Relaxed structures from a DFT study of Al(N(CH3)2)3F adsorbed on Al/Ir-terminated IrAl(110)

They can include metastable forms and reference structures, such as a clean host or a free molecule. Learned potentials proposed many of the starting structures, and made any amorphous part.

A slab (Al57C6FH18Ir56N3), relaxed in rev-vdW-DF2 with the first 56 atoms held:
141
Lattice="14.7277 0 0 -4.9092 12.1497 0 0 0 25" pbc="T T F"
Al 3.682 0 6
Al 11.046 0 6
Ir 1.227 0.868 6
Ir 8.591 0.868 6
Al 6.137 1.736 6
Al 13.5 1.736 6
Ir 3.682 2.603 6
Ir 11.046 2.603 6
Al 1.227 3.471 6
Al 8.591 3.471 6
Ir -1.227 4.339 6
Ir 6.137 4.339 6
Al 3.682 5.207 6
Al 11.046 5.207 6
Ir 1.227 6.075 6
Ir 8.591 6.075 6
Al -1.227 6.943 6
Al 6.137 6.943 6
Ir 3.682 7.811 6
Ir 11.046 7.811 6
Al 1.227 8.678 6
Al 8.591 8.678 6
Ir -1.227 9.546 6
Ir 6.137 9.546 6
Al -3.682 10.414 6
Al 3.682 10.414 6
Ir 1.227 11.282 6
Ir 8.591 11.282 6
Al 0 0 8.126
Al 7.364 0 8.126
Ir 4.909 0.868 8.126
Ir 12.273 0.868 8.126
Al 2.455 1.736 8.126
Al 9.819 1.736 8.126
Ir 0 2.603 8.126
Ir 7.364 2.603 8.126
Al 4.909 3.471 8.126
Al 12.273 3.471 8.126
Ir 2.455 4.339 8.126
Ir 9.819 4.339 8.126
Al 0 5.207 8.126
Al 7.364 5.207 8.126
Ir -2.455 6.075 8.126
Ir 4.909 6.075 8.126
Al 2.455 6.943 8.126
Al 9.819 6.943 8.126
Ir 0 7.811 8.126
Ir 7.364 7.811 8.126
Al -2.455 8.678 8.126
Al 4.909 8.678 8.126
Ir 2.455 9.546 8.126
Ir 9.819 9.546 8.126
Al 0 10.414 8.126
Al 7.364 10.414 8.126
Ir -2.455 11.282 8.126
Ir 4.909 11.282 8.126
Ir 1.23 0.864 10.204
Ir 8.584 0.873 10.186
Ir 3.709 2.566 10.241
Ir 11.043 2.604 10.191
Ir -1.225 4.34 10.188
Ir 6.138 4.337 10.204
Ir 1.227 6.073 10.189
Ir 8.598 6.083 10.193
Ir 3.68 7.808 10.188
Ir 11.05 7.811 10.194
Ir 6.133 9.55 10.194
Ir -1.229 9.551 10.188
Ir 1.208 11.308 10.204
Ir 8.584 11.278 10.193
Al 3.682 0.029 10.328
Al 11.042 0.003 10.262
Al 6.109 1.747 10.329
Al 13.495 1.73 10.251
Al 1.24 3.452 10.265
Al 8.595 3.481 10.252
Al 3.695 5.188 10.264
Al 11.051 5.207 10.264
Al -1.229 6.941 10.263
Al 6.144 6.947 10.252
Al 1.228 8.674 10.257
Al 8.591 8.68 10.263
Al -3.69 10.413 10.252
Al 3.684 10.41 10.26
Ir -0.03 2.591 12.249
Ir 2.471 4.314 12.248
Ir 4.929 6.1 12.249
Ir 12.265 0.87 12.267
Ir 7.396 2.639 12.269
Ir 9.825 4.349 12.267
Ir 12.272 6.068 12.271
Ir -0.002 7.8 12.267
Ir 7.363 7.826 12.269
Ir 9.813 9.54 12.267
Ir 2.447 9.554 12.258
Ir -2.495 11.261 12.268
Ir 4.916 11.288 12.267
Al 7.389 0.007 12.377
Al -0.015 10.39 12.378
Ir 4.889 0.894 12.49
Al 9.837 1.75 12.499
Al 12.264 3.47 12.508
Al 0.004 5.195 12.458
Al 7.378 5.238 12.468
Al 2.458 6.936 12.451
Al 9.815 6.944 12.513
Al -2.468 8.658 12.494
Al 4.907 8.689 12.498
Al 7.368 10.421 12.515
Al 9.79 12.145 12.465
Al 2.37 1.736 12.893
Al 4.936 3.55 12.892
N 5.209 0.453 14.73
H 7.141 1.377 14.842
H -1.192 11.066 14.849
N 2.289 1.734 14.941
N 4.946 3.629 14.939
H 0.489 10.488 14.924
H 2.245 11.749 14.925
H 7.047 3.188 14.991
H 1.691 3.79 15.002
H 3.19 4.853 14.964
H -2.871 11.751 14.965
C 6.603 0.51 15.236
C -0.198 11.3 15.238
H 0.403 2.635 15.33
H 4.69 5.706 15.317
H 0.608 0.524 15.424
Al 4.164 1.916 15.391
H 6.622 4.839 15.441
C 1.707 0.489 15.518
C 1.471 2.845 15.507
C 6.305 3.786 15.533
C 4.147 4.762 15.489
H 6.609 0.537 16.341
H -0.221 11.303 16.343
H 1.962 0.387 16.586
H 1.644 2.946 16.593
H 6.307 3.514 16.602
H 3.976 4.635 16.572
F 4.239 1.813 17.078

A slab (Al57C6FH18Ir56N3), relaxed in rev-vdW-DF2 with the first 56 atoms held:
141
Lattice="14.7277 0 0 -4.9092 12.1497 0 0 0 25" pbc="T T F"
Al 3.682 0 6
Al 11.046 0 6
Ir 1.227 0.868 6
Ir 8.591 0.868 6
Al 6.137 1.736 6
Al 13.5 1.736 6
Ir 3.682 2.603 6
Ir 11.046 2.603 6
Al 1.227 3.471 6
Al 8.591 3.471 6
Ir -1.227 4.339 6
Ir 6.137 4.339 6
Al 3.682 5.207 6
Al 11.046 5.207 6
Ir 1.227 6.075 6
Ir 8.591 6.075 6
Al -1.227 6.943 6
Al 6.137 6.943 6
Ir 3.682 7.811 6
Ir 11.046 7.811 6
Al 1.227 8.678 6
Al 8.591 8.678 6
Ir -1.227 9.546 6
Ir 6.137 9.546 6
Al -3.682 10.414 6
Al 3.682 10.414 6
Ir 1.227 11.282 6
Ir 8.591 11.282 6
Al 0 0 8.126
Al 7.364 0 8.126
Ir 4.909 0.868 8.126
Ir 12.273 0.868 8.126
Al 2.455 1.736 8.126
Al 9.819 1.736 8.126
Ir 0 2.603 8.126
Ir 7.364 2.603 8.126
Al 4.909 3.471 8.126
Al 12.273 3.471 8.126
Ir 2.455 4.339 8.126
Ir 9.819 4.339 8.126
Al 0 5.207 8.126
Al 7.364 5.207 8.126
Ir -2.455 6.075 8.126
Ir 4.909 6.075 8.126
Al 2.455 6.943 8.126
Al 9.819 6.943 8.126
Ir 0 7.811 8.126
Ir 7.364 7.811 8.126
Al -2.455 8.678 8.126
Al 4.909 8.678 8.126
Ir 2.455 9.546 8.126
Ir 9.819 9.546 8.126
Al 0 10.414 8.126
Al 7.364 10.414 8.126
Ir -2.455 11.282 8.126
Ir 4.909 11.282 8.126
Ir 1.247 0.824 10.236
Ir 8.59 0.864 10.19
Ir 3.689 2.603 10.193
Ir 11.04 2.61 10.184
Al 1.236 3.473 10.245
Ir -1.232 4.342 10.183
Ir 6.137 4.342 10.191
Ir 1.23 6.074 10.19
Ir 8.587 6.08 10.188
Ir 3.68 7.816 10.192
Ir 11.022 7.845 10.208
Ir 6.138 9.539 10.193
Ir -1.253 9.58 10.207
Ir 8.627 11.249 10.234
Ir 1.222 11.287 10.188
Al 6.134 12.143 10.244
Al 3.671 0.002 10.313
Al 6.146 1.741 10.254
Al 13.51 1.722 10.263
Al 8.589 3.47 10.267
Al 3.683 5.211 10.267
Al 11.042 5.206 10.257
Al -1.225 6.94 10.255
Al 6.127 6.938 10.255
Al 1.229 8.68 10.255
Al 8.595 8.688 10.312
Al 3.681 10.415 10.265
Al -3.694 10.431 10.398
Ir 12.233 0.877 12.235
Ir 0.005 2.644 12.234
Ir 4.959 0.904 12.27
Ir 7.358 2.603 12.272
Ir 9.81 4.334 12.271
Ir 2.452 4.352 12.268
Ir 4.905 6.082 12.273
Ir 12.265 6.077 12.253
Ir 0.007 7.82 12.252
Ir 7.318 7.774 12.27
Al -2.441 8.662 12.349
Ir 2.455 9.546 12.268
Ir 4.906 11.287 12.267
Al 2.464 1.768 12.408
Al 9.789 6.908 12.403
Al 0.04 10.433 12.401
Al 7.336 10.416 12.407
Al 7.388 0.002 12.515
Al 9.796 1.738 12.506
Al 4.911 3.502 12.518
Al 12.267 3.477 12.467
Al -0.002 5.23 12.492
Al 7.346 5.18 12.517
Al 2.458 6.946 12.512
Al 4.888 8.685 12.512
Ir 9.777 9.547 12.51
Ir -2.441 11.32 12.511
Al 14.648 0.114 12.851
N 9.88 9.212 14.746
N -2.158 11.093 14.747
H -3.109 7.927 14.782
H -1.592 9.007 14.782
N 14.565 0.246 14.899
H 1.322 1.8 14.96
H 10.08 7.102 15.031
H 8.106 8.066 15.033
H -0.261 10.138 15.017
H 7.664 11.585 14.957
H 4.461 0.177 15.055
H 2.939 1.065 15.072
H 7.837 9.81 15.072
C 10.634 8.034 15.249
C -1.33 9.964 15.245
H -0.313 2.322 15.325
Al -3.993 10.853 15.286
C 3.406 0.128 15.374
H 12.693 1.138 15.362
C 8.536 9.027 15.366
C 13.196 0.165 15.481
C 0.404 1.499 15.471
H 10.756 8.105 16.346
H -1.432 9.878 16.342
H 3.364 0.038 16.475
H 8.631 9.02 16.467
H 0.601 1.384 16.552
H 8.33 12.065 16.556
F -3.917 10.744 16.976

A slab (Al57C6FH18Ir56N3), relaxed in rev-vdW-DF2 with the first 56 atoms held:
141
Lattice="14.7277 0 0 -4.9092 12.1497 0 0 0 25" pbc="T T F"
Al 3.682 0 6
Al 11.046 0 6
Ir 1.227 0.868 6
Ir 8.591 0.868 6
Al 6.137 1.736 6
Al 13.5 1.736 6
Ir 3.682 2.603 6
Ir 11.046 2.603 6
Al 1.227 3.471 6
Al 8.591 3.471 6
Ir -1.227 4.339 6
Ir 6.137 4.339 6
Al 3.682 5.207 6
Al 11.046 5.207 6
Ir 1.227 6.075 6
Ir 8.591 6.075 6
Al -1.227 6.943 6
Al 6.137 6.943 6
Ir 3.682 7.811 6
Ir 11.046 7.811 6
Al 1.227 8.678 6
Al 8.591 8.678 6
Ir -1.227 9.546 6
Ir 6.137 9.546 6
Al -3.682 10.414 6
Al 3.682 10.414 6
Ir 1.227 11.282 6
Ir 8.591 11.282 6
Al 0 0 8.126
Al 7.364 0 8.126
Ir 4.909 0.868 8.126
Ir 12.273 0.868 8.126
Al 2.455 1.736 8.126
Al 9.819 1.736 8.126
Ir 0 2.603 8.126
Ir 7.364 2.603 8.126
Al 4.909 3.471 8.126
Al 12.273 3.471 8.126
Ir 2.455 4.339 8.126
Ir 9.819 4.339 8.126
Al 0 5.207 8.126
Al 7.364 5.207 8.126
Ir -2.455 6.075 8.126
Ir 4.909 6.075 8.126
Al 2.455 6.943 8.126
Al 9.819 6.943 8.126
Ir 0 7.811 8.126
Ir 7.364 7.811 8.126
Al -2.455 8.678 8.126
Al 4.909 8.678 8.126
Ir 2.455 9.546 8.126
Ir 9.819 9.546 8.126
Al 0 10.414 8.126
Al 7.364 10.414 8.126
Ir -2.455 11.282 8.126
Ir 4.909 11.282 8.126
Ir 1.227 0.873 10.191
Ir 8.574 0.909 10.228
Ir 3.685 2.6 10.189
Ir 11.012 2.634 10.227
Ir -1.231 4.344 10.192
Ir 6.161 4.306 10.208
Ir 8.614 6.042 10.209
Ir 1.228 6.07 10.192
Ir 3.679 7.811 10.191
Ir 11.049 7.81 10.189
Ir -1.228 9.545 10.191
Ir 6.139 9.544 10.187
Ir 1.223 11.284 10.191
Ir 8.595 11.278 10.187
Al 11.042 0.006 10.264
Al 6.14 1.733 10.306
Al 13.503 1.74 10.25
Al 1.227 3.471 10.265
Al 3.681 5.207 10.259
Al 11.045 5.205 10.306
Al -1.217 6.949 10.255
Al 6.135 6.944 10.261
Al 1.226 8.675 10.268
Al 8.593 8.681 10.261
Al -3.681 10.418 10.267
Al 3.676 10.412 10.252
Al -1.238 12.144 10.255
Al 8.596 3.464 10.373
Ir 12.305 0.869 12.245
Ir 4.9 11.253 12.245
Ir 4.86 0.832 12.269
Ir 0.004 2.602 12.269
Ir 2.45 4.342 12.27
Ir -2.409 6.113 12.269
Ir 4.898 6.073 12.26
Ir 0.002 7.806 12.273
Ir 7.367 7.817 12.261
Ir 2.453 9.535 12.271
Ir 9.822 9.559 12.272
Ir -2.454 11.284 12.273
Al 4.863 3.462 12.414
Al 12.304 3.473 12.41
Al 7.342 5.235 12.387
Al 9.842 6.989 12.416
Al 2.443 12.115 12.41
Al 0.017 0.003 12.513
Al 2.432 1.735 12.517
Ir 7.324 2.592 12.473
Ir 9.841 4.373 12.474
Al 0.019 5.206 12.51
Al 2.448 6.942 12.514
Al -2.442 8.706 12.519
Al 4.908 8.664 12.502
Al -0.008 10.385 12.515
Al 7.364 10.419 12.487
Al 9.862 1.677 12.619
F 9.885 1.639 14.554
N 7.19 2.619 14.728
N 9.856 4.506 14.729
H 5.797 1.005 14.9
H 6.432 4.618 14.947
H 11.842 5.28 14.909
H 8.226 5.888 14.946
H 7.516 0.517 15.022
H 5.194 3.344 15.009
H 11.728 3.496 15.023
H 9.84 6.629 15.009
C 6.788 1.298 15.293
Al 8.975 2.924 15.333
C 6.232 3.596 15.298
C 11.235 4.442 15.296
C 9.255 5.735 15.298
H 6.743 1.356 16.395
H 6.274 3.572 16.403
H 11.192 4.499 16.399
H 9.262 5.688 16.402
H 10.357 0.94 16.881
N 9.154 2.666 17.11
C 9.917 1.565 17.672
H 7.988 4.322 17.739
C 8.575 3.488 18.153
H 9.284 0.91 18.306
H 10.747 1.927 18.314
H 7.897 2.906 18.812
H 9.352 3.93 18.813

A slab (Al57C6FH18Ir56N3), relaxed in rev-vdW-DF2 with the first 56 atoms held:
141
Lattice="14.7277 0 0 -4.9092 12.1497 0 0 0 25" pbc="T T F"
Al 3.682 0 6
Al 11.046 0 6
Ir 1.227 0.868 6
Ir 8.591 0.868 6
Al 6.137 1.736 6
Al 13.5 1.736 6
Ir 3.682 2.603 6
Ir 11.046 2.603 6
Al 1.227 3.471 6
Al 8.591 3.471 6
Ir -1.227 4.339 6
Ir 6.137 4.339 6
Al 3.682 5.207 6
Al 11.046 5.207 6
Ir 1.227 6.075 6
Ir 8.591 6.075 6
Al -1.227 6.943 6
Al 6.137 6.943 6
Ir 3.682 7.811 6
Ir 11.046 7.811 6
Al 1.227 8.678 6
Al 8.591 8.678 6
Ir -1.227 9.546 6
Ir 6.137 9.546 6
Al -3.682 10.414 6
Al 3.682 10.414 6
Ir 1.227 11.282 6
Ir 8.591 11.282 6
Al 0 0 8.126
Al 7.364 0 8.126
Ir 4.909 0.868 8.126
Ir 12.273 0.868 8.126
Al 2.455 1.736 8.126
Al 9.819 1.736 8.126
Ir 0 2.603 8.126
Ir 7.364 2.603 8.126
Al 4.909 3.471 8.126
Al 12.273 3.471 8.126
Ir 2.455 4.339 8.126
Ir 9.819 4.339 8.126
Al 0 5.207 8.126
Al 7.364 5.207 8.126
Ir -2.455 6.075 8.126
Ir 4.909 6.075 8.126
Al 2.455 6.943 8.126
Al 9.819 6.943 8.126
Ir 0 7.811 8.126
Ir 7.364 7.811 8.126
Al -2.455 8.678 8.126
Al 4.909 8.678 8.126
Ir 2.455 9.546 8.126
Ir 9.819 9.546 8.126
Al 0 10.414 8.126
Al 7.364 10.414 8.126
Ir -2.455 11.282 8.126
Ir 4.909 11.282 8.126
Ir 1.226 0.865 10.191
Ir 8.594 0.869 10.194
Ir 3.68 2.606 10.195
Ir 11.043 2.607 10.189
Ir 6.133 4.336 10.194
Ir -1.247 4.362 10.201
Ir 1.223 6.08 10.188
Ir 8.596 6.072 10.203
Ir 3.68 7.811 10.191
Ir 11.072 7.773 10.242
Ir -1.226 9.544 10.205
Ir 6.136 9.547 10.186
Ir 1.229 11.288 10.196
Ir 8.588 11.284 10.187
Al 3.687 0.002 10.259
Al 11.042 0 10.264
Al 6.136 1.737 10.265
Al 13.501 1.731 10.259
Al 1.23 3.468 10.261
Al 8.586 3.472 10.257
Al 3.681 5.209 10.263
Al 11.041 5.228 10.325
Al -1.244 6.95 10.315
Al 6.132 6.936 10.251
Al 1.235 8.69 10.254
Al 8.601 8.66 10.259
Al -3.671 10.402 10.258
Al 3.684 10.415 10.265
Ir 7.338 7.801 12.246
Ir 9.824 9.54 12.235
Ir 4.908 0.879 12.271
Ir 12.27 0.86 12.269
Ir -0.005 2.605 12.26
Ir 7.361 2.6 12.27
Ir 2.464 4.343 12.269
Ir 9.78 4.325 12.279
Ir 4.908 6.077 12.268
Ir 0.041 7.85 12.262
Ir 2.463 9.557 12.272
Ir -2.442 11.298 12.258
Ir 4.904 11.278 12.271
Al 12.257 3.443 12.389
Al 0.032 5.205 12.379
Al 7.36 0.002 12.514
Al 2.454 1.743 12.503
Al 9.806 1.72 12.501
Al 4.917 3.477 12.514
Al 7.344 5.205 12.475
Ir -2.446 6.079 12.461
Al 2.481 6.955 12.499
Al 4.903 8.678 12.508
Al 0.013 10.441 12.508
Al 7.356 10.407 12.452
Al -4.905 12.146 12.477
Al -2.443 8.72 12.678
Al 9.748 6.941 12.871
F -2.541 8.661 14.625
N -2.132 5.822 14.715
H -0.368 7.037 14.826
H 12.907 3.717 14.913
H -0.064 5.27 14.863
N 9.714 7.097 14.927
H 9.564 9.235 14.929
H 11.195 4.229 14.957
H 8.013 8.379 15.094
H 9.333 5.008 15.204
C -0.749 6.073 15.201
C 12.211 4.504 15.269
H 7.897 6.05 15.29
Al 11.548 7.237 15.449
C 9.075 8.363 15.395
C 8.966 5.981 15.56
H -0.73 6.078 16.307
H 12.275 4.512 16.373
H 9.151 8.446 16.494
H 9.038 6.029 16.66
H -1.92 9.368 16.913
N -2.917 7.525 17.207
C -2.188 8.672 17.721
H 10.905 5.734 17.89
H -1.249 8.369 18.231
C 11.444 6.614 18.273
H -2.789 9.235 18.463
H -2.394 6.24 18.825
H 10.788 7.1 19.025
